Relaxed structures: amorphous As10Se53Te37

A learned potential made each cell by melting and quenching, and DFT then relaxed it at 0 K.

A cell of the glass, with its volume free (As10Se53Te37), relaxed in r2SCAN+rVV10:
100
Lattice="14.8506 0 0 0 14.8506 0 0 0 14.8506" pbc="T T T"
Se 0.691 13.077 0.003
Se 2.247 6.89 0.217
Se 1.131 3.812 0.475
Se 10.661 9.382 0.614
Te 11.728 11.728 0.637
Se 12.315 0.011 0.777
Te 5.685 14.151 0.803
Se 13.697 4.101 1.086
Te 4.405 11.679 1.078
Se 2.386 8.969 1.272
As 0.045 9.762 1.258
As 10.148 0.018 1.834
Te 7.32 2.482 1.779
Se 13.49 7.934 1.892
Se 9.85 2.373 2.144
As 1.777 5.513 2.121
Te 14.346 1.061 2.244
Se 8.41 6.704 2.568
Se 4.015 4.843 2.733
Se 0.243 13.707 3.239
Se 5.345 8.444 3.376
Te 10.584 11.787 3.54
Se 10.386 7.082 3.644
Te 6.867 12.226 3.641
Se 2.122 1.493 3.691
Se 11.351 4.882 3.718
Te 5.066 14.366 4.008
Se 10.715 14.274 4.13
Se 6.657 1.493 4.196
As 3.08 7.837 4.185
Se 13.562 7.85 4.311
As 13.69 5.425 4.364
Se 12.868 11.047 4.41
Te 6.561 6.458 4.546
Se 1.918 10.024 4.494
Te 2.97 3.595 4.73
Se 6.723 10.679 5.688
Te 14.633 14.075 5.786
Te 14.156 2.284 6.103
Se 10.322 1.88 6.206
Te 9.477 4.317 6.304
Se 3.764 7.292 6.386
Se 7.833 7.203 6.461
Te 2.354 13.671 6.548
Te 1.382 6.168 6.595
Se 13.485 5.081 6.709
Te 10.619 9.017 6.72
Se 1.597 10.199 6.813
Te 5.777 3.096 6.945
Te 12.382 11.216 6.953
As 8.192 11.793 7.229
Te 14.711 8.396 7.449
Se 12.206 1.625 7.608
Se 5.965 0.565 7.894
Te 2.002 2.996 7.93
Se 7.903 3.848 8.316
As 4.655 11.297 8.387
Se 8.965 9.85 8.45
Se 1.667 0.566 8.806
Se 4.283 4.042 8.77
Se 5.022 8.961 8.95
Se 6.705 12.4 9.056
Se 14.804 13.021 9.231
Se 4.955 0.837 9.917
Se 11.34 11.685 9.997
Te 9.074 6.004 10.22
Te 1.383 11.04 10.242
Se 3.636 12.225 10.398
Te 8.952 1.159 10.473
Te 11.755 3.77 10.529
Se 12.968 5.979 10.647
Te 0.539 2.261 10.667
Te 2.334 6.153 10.707
Se 6.654 6.565 10.76
As 6.528 8.97 10.786
Te 12.863 13.668 10.827
Se 12.464 9.912 11.096
Te 6.617 2.389 11.314
Te 2.692 8.631 11.993
Te 0.137 5.583 12.255
Te 3.112 2.61 12.516
Te 10.234 7.138 12.561
Se 3.11 0.004 12.665
Te 10.111 0.041 12.728
Se 14.307 1.028 12.679
Se 8.834 10.977 12.673
Se 5.055 8.916 12.77
Te 13.553 11.357 13.005
Se 6.402 13.806 13.174
Te 11.037 3.425 13.303
Te 7.862 4.059 13.767
Te 2.688 11.889 13.783
Se 14.312 8.984 13.895
As 8.534 13.043 13.896
Se 5.377 4.97 14.146
Se 8.345 6.621 14.122
As 1.358 0.582 14.183
Se 12.351 5.341 14.316
Se 8.448 9.914 14.712
Se 4.388 2.981 14.848

A cell of the glass, with its volume free (As10Se53Te37), relaxed in r2SCAN+rVV10:
100
Lattice="14.7658 0 0 0 14.7658 0 0 0 14.7658" pbc="T T T"
Se 7.941 1.97 0.09
Te 6.083 10.749 0.188
Se 8.409 12.194 0.247
Se 13.176 14.64 0.233
Se 0.124 11.088 0.394
Te 8.873 5.448 0.536
Se 1.782 3.119 0.791
Se 14.201 3.259 0.785
Te 10.157 7.864 0.788
Te 3.354 6.92 0.966
Te 13.795 7.128 1.289
Se 4.794 12.462 1.604
As 6.891 6.541 1.835
Se 4.752 1.422 1.916
Te 5.237 4.413 2.099
Te 7.408 0.805 2.283
Se 10.169 0.087 2.394
Se 1.097 13.661 2.623
Se 11.741 6.932 2.751
As 14.653 11.604 2.771
Se 12.358 12.493 2.755
Se 4.134 8.559 2.924
Te 1.081 5.986 3.195
Se 2.184 9.797 3.201
Se 10.929 3.54 3.527
Se 7.768 9.233 3.645
Se 11.208 10.613 3.601
Se 13.46 1.74 3.867
Te 7.171 3.596 4.1
Se 4.21 0.911 4.168
Se 8.344 12.797 4.248
As 11.156 1.367 4.383
Te 2.266 2.505 4.649
Te 0.639 8.298 4.643
Te 3.529 5.12 4.838
Te 0.175 14.62 4.821
Te 9.257 6.984 4.928
Te 5.907 9.893 5.123
Se 7.022 5.815 5.438
Se 6.344 12.522 5.382
As 9.918 11.396 5.539
Se 3.005 12.043 5.816
Te 11.065 4.886 5.966
Se 11.706 12.932 6.131
Se 8.546 2.523 6.742
Se 11.636 8.73 6.881
Se 14.666 10.975 6.976
Te 2.897 14.418 7.032
Se 2.379 5.961 7.077
Te 0.48 3.631 7.281
Te 11.209 2.077 7.479
As 2.242 10.452 7.46
Se 13.866 1.427 7.647
Se 8.155 8.502 7.709
Se 13.686 9.033 8.033
Te 5.324 3.489 8.07
Te 7.095 1.039 8.152
Te 10.896 14.093 8.249
Te 8.161 12.144 8.426
Se 10.589 5.6 8.617
Se 4.173 5.884 8.635
As 4.48 13.137 8.654
As 10.264 8.634 8.922
Te 3.152 2.036 9.116
Te 8.166 5.059 9.073
Te 13.948 5.571 9.075
Te 6.631 9.955 9.187
Se 2.728 11.652 9.509
Se 10.19 11.091 9.617
Se 4.5 0.134 10.33
Te 0.012 1.005 10.569
Se 8.409 2.992 10.642
Se 13.364 10.914 10.637
Se 0.582 9.7 10.927
Se 0.723 4.714 10.957
Te 5.578 6.571 11.27
Se 12.732 6.98 11.275
Se 12.379 1.066 11.404
Se 12.084 3.473 11.4
Te 8.269 7.15 11.575
Te 9.07 14.448 11.632
Se 1.699 6.642 11.833
Te 5.866 12.154 11.947
Se 13.608 12.767 12.033
Se 9.984 3.756 12.295
As 14.469 7.976 12.445
Te 9.216 11.58 12.686
Se 1.259 0.647 12.861
Se 4.39 2.363 12.938
As 3.349 12.184 12.87
As 2.038 2.87 13.125
Te 6.789 14.668 13.122
Se 8.362 8.968 13.423
Te 5.197 4.754 13.481
Se 3.462 10.148 13.966
Se 13.566 5.178 14.349
Te 12.688 12.208 14.419
Se 5.697 7.487 14.712
Se 3.856 13.807 14.674
Te 10.719 0.81 14.75

A cell of the glass, with its volume free (As10Se53Te37), relaxed in r2SCAN+rVV10:
100
Lattice="14.8585 0 0 0 14.8585 0 0 0 14.8585" pbc="T T T"
Te 10.908 10.602 0.407
Se 13.344 9.531 0.621
Se 11.597 1.362 0.733
Te 1.884 6.231 0.696
Te 7.91 11.902 0.887
Se 0.901 11.837 0.953
Se 12.459 14.043 0.974
Te 3.995 7.967 1.077
Se 12.99 7.311 1.191
Te 2.405 13.844 1.522
Se 3.542 2.155 1.702
Se 8.648 4.778 1.882
Te 14.64 1.932 1.992
Se 9.857 9.079 2.084
Se 6.181 1.136 2.62
Se 8.518 0.572 2.886
Te 3.13 4.247 3.097
Se 8.716 13.121 3.111
Se 3.334 8.943 3.327
As 10.28 5.76 3.386
Te 12.43 13.701 3.487
Te 0.294 4.015 3.62
Se 11.126 3.53 3.727
Te 13.714 10.475 3.729
Te 4.325 12.624 3.681
Te 0.214 14.704 3.823
Se 0.063 8.223 4.178
Te 10.526 9.691 4.539
Te 6.439 10.84 4.6
Te 5.091 0.209 4.746
Te 5.851 6.341 4.884
Te 3.061 6.894 5.064
Se 8.409 8.415 5.139
Se 8.14 3.189 5.179
Se 13.432 6.677 5.183
Se 9 6.052 5.447
Te 12.381 3.528 6.027
Te 2.303 1.203 6.307
Te 5.876 3.905 6.292
Se 13.493 10.997 6.264
Se 3.137 10.791 6.454
Te 7.939 12.547 6.507
Te 8.576 1.087 6.713
Te 0.431 12.706 6.726
As 5.358 9.76 6.754
Se 2.741 4.805 7.221
Se 13.458 14.56 7.271
Se 13.692 7.064 7.503
Se 2.099 9.16 7.8
Te 10.987 1.977 7.966
As 11.39 7.347 8.144
Se 4.022 1.433 8.213
Se 4.972 14.111 8.23
Se 6.543 11.213 8.264
Te 0.348 1.134 8.491
Te 7.449 6.776 8.65
Te 9.11 4.396 8.793
Se 8.939 13.766 8.766
Te 13.733 3.406 8.889
Se 10.827 12.35 8.866
Te 3.726 6.255 9.001
Se 3.219 12.898 9.232
Se 12.329 9.1 9.542
Se 11.157 5.584 9.809
Se 4.827 9.225 10.225
As 2.425 9.63 10.154
As 12.151 13.841 10.236
As 8.98 9.794 10.275
Se 14.018 12.263 10.33
Se 1.734 7.317 10.382
Se 4.268 4.448 10.647
Se 7.953 7.658 10.975
Se 8.314 1.088 11.196
Te 1.434 3.912 11.467
Se 11.018 9.292 11.492
Se 3.61 13.257 11.512
As 2.224 0.399 11.681
Te 7.891 3.563 11.677
Se 7.825 11.392 11.749
As 10.481 1.066 12.295
Te 5.664 10.25 12.435
Se 11.034 13.569 12.35
Se 14.167 7.313 12.512
Te 13.748 11.088 12.575
Se 13.977 3.156 12.651
Te 5.844 6.314 12.675
Se 3.972 1.265 13.112
Se 0.448 14.566 13.228
As 1.118 12.267 13.396
Se 1.086 8.122 13.84
As 12.579 6.252 13.911
Te 2.558 3.221 14.03
Te 6.853 2.831 14.282
Te 6.356 13.724 14.441
Se 9.525 0.95 14.512
Se 5.042 4.582 14.53
Se 7.332 7.501 14.517
Se 13.959 4.369 14.658
Se 4.123 12.562 14.736
Se 9.11 6.009 14.787

A cell of the glass, with its volume free (As10Se53Te37), relaxed in r2SCAN+rVV10:
100
Lattice="14.7368 0 0 0 14.7368 0 0 0 14.7368" pbc="T T T"
Se 14.212 3.406 0.044
Te 11.437 3.621 0.241
Se 10.571 7.965 0.432
Te 0.825 10.433 0.503
As 5.646 0.063 0.563
Se 2.61 0.965 0.599
Se 8.746 4.594 0.645
Te 13.711 6.836 0.596
Se 9.509 12.213 0.622
Se 8.02 0.981 0.726
Te 0.032 1.192 1.082
Te 1.806 6.85 1.441
Se 4.325 8.133 1.766
Te 3.365 3.078 1.859
As 5.963 6.341 1.89
As 9.715 6.315 1.965
As 9.079 10.217 2.038
Se 5.682 13.608 2.597
Se 8.98 14.688 2.566
Te 11.359 3.232 3.044
Se 11.26 9.687 2.965
Te 0.338 8.556 3.12
Te 3.528 11.893 3.066
Te 12.251 13.633 3.134
Se 1.264 13.739 3.144
Se 7.806 7.225 3.202
As 6.124 1.927 3.514
Te 5.913 10.024 3.455
Se 0.446 4.413 3.7
Te 12.809 5.434 3.738
Se 4.718 5.361 3.776
Te 0.393 1.852 3.917
Se 14.267 12.31 3.939
Se 8.127 11.314 3.984
Se 2.049 9.933 4.392
Se 8.261 1.297 4.469
Se 6.381 3.994 4.729
Se 4.4 0.741 4.886
Se 11.34 10.879 5.014
Se 11.558 0.058 5.39
Se 5.244 9.472 5.891
Te 2.87 2.49 5.982
Se 10.401 3.325 6.147
Se 11.081 9.087 6.54
Te 13.674 0.404 6.748
Se 14.267 8.372 6.724
Se 7.676 13.797 6.74
As 2.501 7.097 6.778
Te 4.528 11.752 6.767
Se 4.668 6.04 7.131
Se 8.854 8.93 7.209
Se 12.256 3.645 7.375
Te 6.333 1.157 7.463
Se 12.163 6.001 7.546
Se 1.239 5.284 7.846
Te 0.851 10.273 7.837
Se 2.408 14.273 8.076
Se 6.549 12.249 8.217
Te 10.558 13.65 8.182
Se 3.879 2.973 8.325
Se 13.148 13.248 8.492
Se 2.884 8.644 8.637
As 14.215 6.708 8.674
As 9.07 10.217 9.264
Te 8.244 1.767 9.465
Te 5.033 6.738 9.589
As 3.538 0.966 9.672
Se 0.006 2.119 9.696
Se 1.665 12.695 9.738
Se 7.175 4.119 9.91
Se 11.102 9.147 10.13
Se 11.479 3.352 10.319
Se 7.551 8.848 10.516
Te 0.162 9.695 10.541
Te 10.552 5.648 10.613
Te 12.604 11.137 10.817
Te 9.691 13.011 10.835
Te 5.45 11.042 10.909
Te 14.008 4.459 10.974
Te 3.449 4.961 11.065
Se 1.718 1.563 11.179
Te 6.941 0.023 11.704
Te 3.418 12.851 11.707
Se 5.094 1.806 12.013
Te 1.352 6.398 12.08
Se 12.417 6.501 12.097
Te 8.029 4.641 12.319
Te 10.325 0.343 12.585
Te 3.881 9.456 12.588
Te 9.201 8.439 12.813
Se 12.827 14.707 12.79
Se 5.46 7.477 12.901
Se 0.25 12.397 13.688
Se 5.876 13.061 13.67
Te 6.095 3.269 13.903
Se 13.963 8.94 13.865
Se 11.206 11.409 13.93
Te 3.571 4.61 14.293
Se 7.082 8.437 14.335
As 12.842 13.066 14.606

A cell of the glass, with its volume free (As10Se53Te37), relaxed in r2SCAN+rVV10:
100
Lattice="14.738 0 0 0 14.738 0 0 0 14.738" pbc="T T T"
As 7.121 6.684 0.021
Se 6.467 9.908 0.956
Te 0.937 11.553 1.042
Se 9.297 6.88 1.099
Se 14.462 14.457 1.22
Te 11.78 3.572 1.265
Te 7.364 0.825 1.472
Se 4.27 2.448 1.653
Te 2.59 9.064 1.69
Te 11.926 14.675 1.756
Se 5.57 6.647 1.948
Se 0.824 7.288 2.079
Te 11.444 9.836 2.103
Se 0.663 3.269 2.589
Se 13.731 10.621 2.83
Te 8.059 9.36 2.949
Se 10.079 3.422 3.132
Te 3.074 4.081 3.124
Te 9.712 11.776 3.147
Te 3.887 14.091 3.063
Se 9.255 1.183 3.165
Se 6.267 4.769 3.154
Te 0.858 0.767 3.359
Se 6.212 12.869 3.55
Te 2.215 12.067 3.997
Se 11.831 13.467 3.992
Se 11.967 6.547 4.163
Se 5.442 10.896 4.568
Te 0.605 6.969 4.782
Se 7.642 5.736 4.854
Se 3.172 7.293 5.125
Te 10.348 8.535 5.287
Te 14.428 9.954 5.533
Se 2.372 2.247 5.729
Se 13.704 3.744 5.856
As 11.669 5.065 6.022
Se 4.439 1.164 6.068
Se 3.781 11.683 6.086
Se 12.381 1.843 6.393
Te 9.952 14.16 6.402
Se 8.688 10.427 6.739
Te 6.212 5.281 6.876
Te 13.97 12.559 6.858
Te 11.079 11.723 6.972
Se 9.527 6.895 7.078
Se 1.102 0.734 7.163
As 3.28 8.668 7.21
Se 5.687 8.992 7.236
Se 7.311 3.101 7.656
Se 12.201 6.765 7.74
Te 6.38 12.899 7.722
Te 0.192 6.591 7.881
Se 0.28 9.14 8.064
Te 5.019 2.13 8.396
Te 13.014 1.226 8.783
Te 8.422 14.494 8.831
Se 3.438 6.956 8.941
Te 8.859 9.092 9.022
Se 2.285 0.959 9.154
As 5.744 7.748 9.293
Te 0.567 12.53 9.296
Se 4.824 13.212 9.73
Se 10.692 1.79 9.796
Te 3.599 10.984 10.073
Te 1.865 3.388 10.316
Te 12.612 5.432 10.305
As 13.891 10.564 10.429
Se 10.179 4.757 10.467
Se 8.146 11.074 10.611
Te 9.978 12.829 10.67
Se 6.947 4.989 10.881
Se 0.844 8.96 11.061
Se 5.323 9.409 11.077
Te 8.75 6.768 11.555
Se 4.914 5.594 11.815
Te 0.252 1.753 11.984
Se 1.765 5.553 12.165
Se 1.841 14.365 12.191
Te 11.665 8.721 12.298
As 10.857 1.808 12.369
Se 4.585 2.257 12.574
Se 13.142 4.087 12.61
Se 13.9 11.814 12.606
Se 8.512 1.206 12.721
Se 12.116 0.011 13.069
Te 11.42 11.385 13.147
As 0.751 9.587 13.421
Se 7.068 12.754 13.511
Se 5.03 0.36 13.826
As 0.297 4.959 13.882
Se 7.841 10.574 13.911
Se 2.841 8.29 14.042
Te 4.633 4.248 14.241
Te 10.229 5.089 14.203
Te 13.45 8.011 14.291
Se 3.173 12.031 14.288
Se 0.794 2.573 14.417
Se 7.3 4.289 14.411
As 8.808 14.231 14.382
As 2.738 14.379 14.43

A cell of the glass, with its volume free (As10Se53Te37), relaxed in r2SCAN+rVV10:
100
Lattice="14.7314 0 0 0 14.7314 0 0 0 14.7314" pbc="T T T"
Se 3.481 7.083 0.015
Te 0.3 11.392 0.083
Se 0.617 4.581 0.232
As 6.295 9.582 0.646
Se 14.383 0.326 0.844
As 9.515 7.738 0.839
Se 9.382 12.412 0.863
Se 5.884 11.937 1.104
Se 5.966 3.667 1.215
Te 1.174 6.818 1.18
Se 2.515 10.004 1.305
Se 3.165 0.357 1.375
As 8.621 1.528 1.992
Te 12.833 6.041 2.217
Se 8.06 9.157 2.24
Te 13.431 11.162 2.406
Se 11.244 8.09 2.503
Te 3.83 11.653 2.683
Te 12.881 14.435 2.838
Se 10.018 3.108 3.027
Te 9.322 13.739 3.029
Se 4.492 1.006 3.156
Se 1.308 2.97 3.418
Te 5.574 7.056 3.425
Te 6.73 4.556 3.491
Se 3.615 3.21 3.729
Te 12.403 2.228 3.994
Se 3.116 6.639 4.072
Te 0.787 10.212 4.087
Se 6.982 13.125 4.111
Se 5.052 10.075 4.29
Se 13.815 6.889 4.549
Se 0.901 13.95 4.539
Se 10.557 10.653 4.82
Te 9.639 6.981 5.169
Se 8.549 1.018 5.408
Te 0.489 1.642 5.434
Te 11.364 12.865 5.778
Te 3.192 8.624 5.897
Se 13.925 9.965 6.143
Te 12.274 5.807 6.239
Te 2.726 13.395 6.276
As 7.896 13.603 6.338
Se 5.259 4.828 7.003
Te 10.029 9.379 7.015
Se 12.213 0.851 7.146
Te 1.809 5.17 7.103
Se 13.488 12.024 7.111
As 4.738 1.3 7.193
Se 14.196 4.094 7.152
Te 6.866 10.272 7.177
Te 9.916 2.065 7.26
Se 8.974 5.621 7.328
Se 1.128 7.561 7.389
Se 6.521 2.93 7.526
Se 6.05 14.087 7.829
Te 4.251 10.661 8.265
Se 1.203 13.545 8.288
Te 7.189 6.837 8.643
Se 9.992 11.531 8.765
Te 3.765 5.095 9.219
Se 3.603 1.578 9.345
Se 12.393 0.195 9.439
Se 13.057 8.254 9.589
As 7.935 10.644 9.576
As 12.415 2.581 9.917
Se 0.057 2.995 10.028
Se 8.798 8.363 9.975
Se 14.504 11.483 10.186
Te 3.195 13.903 10.216
Se 8.355 3.424 10.285
Te 4.578 8.825 10.383
Se 8.298 14.161 10.453
Se 11.851 6.59 10.675
Te 12.606 10.155 11.264
Te 7.091 1.437 11.37
Se 1.983 5.409 11.624
Te 1.742 8.349 11.747
Te 1.808 11.215 11.817
Se 5.317 5.928 12.019
Te 9.912 4.325 12.089
Se 9.891 13.459 12.146
Se -0.001 14.523 12.13
Se 11.77 2.506 12.206
Se 4.91 10.569 12.217
Te 0.874 2.173 12.304
Te 4.879 13.968 12.7
Te 13.482 5.707 12.776
Te 7.629 10.084 13.117
As 3.514 5.054 13.465
Te 7.308 6.432 13.551
Te 14.263 8.406 13.624
As 12.915 14.576 13.731
Se 12.656 12.172 13.816
Se 4.023 1.222 14.041
Se 10.105 9.421 13.988
As 8.52 14.114 13.995
Se 7.74 4.07 14.419
Se 11.545 5.604 14.406
Se 9.856 1.254 14.721
